Relaxed structures: F-43m CdSe(110) on Fm-3m HfO2(110)

2 cells of CdSe(110) on 3 of HfO2(110), with [001] along [1-1-2]; the film is strained by +1.0% and +1.0% in the plane and −0.9% along its normal. The learned potential PET-MAD placed the film on the substrate, for up to three pairs of terminations. DFT then relaxed up to 6 Å on each side of the interface, with the rest of the substrate held and the rest of the film rigid, and the same atoms of each slab alone.

The strained slab of F-43m CdSe(110) alone (22 Cd and 22 Se atoms), relaxed in r2SCAN+rVV10:
44
Lattice="3.5624 5.0379 0 -7.1247 5.0379 0 0 0 35.84" pbc="T T F"
Se 0.433 6.357 7.062
Se -3.128 8.88 7.057
Cd 1.524 4.121 7.774
Cd -2.037 6.643 7.775
Cd -2.306 2.495 9.255
Cd -5.87 5.013 9.254
Se 0.351 2.476 9.408
Se -3.208 4.994 9.407
Cd -2.296 6.284 11.55
Se 0.362 6.271 11.464
Se -3.201 8.789 11.463
Cd 1.265 3.769 11.55
Cd -2.328 2.48 13.636
Se 0.329 2.46 13.636
Cd -5.89 4.999 13.636
Se -3.234 4.979 13.636
Cd 1.234 3.739 15.777
Se 0.329 6.238 15.777
Cd -2.328 6.258 15.777
Se -3.234 8.757 15.777
Cd -2.328 2.48 17.919
Se 0.329 2.46 17.918
Cd -5.89 4.999 17.919
Se -3.234 4.979 17.918
Cd 1.234 3.739 20.06
Se 0.329 6.238 20.059
Cd -2.328 6.258 20.06
Se -3.234 8.757 20.059
Cd -2.328 2.48 22.201
Se 0.329 2.46 22.201
Cd -5.89 4.999 22.201
Se -3.234 4.979 22.201
Cd 1.263 3.764 24.288
Cd -2.299 6.283 24.288
Se 0.361 6.269 24.371
Se -3.201 8.788 24.371
Se 0.35 2.473 26.434
Se -3.212 4.992 26.434
Cd -2.308 2.492 26.585
Cd -5.87 5.011 26.585
Cd 1.524 4.123 28.067
Cd -2.038 6.642 28.067
Se 0.436 6.364 28.783
Se -3.126 8.883 28.783
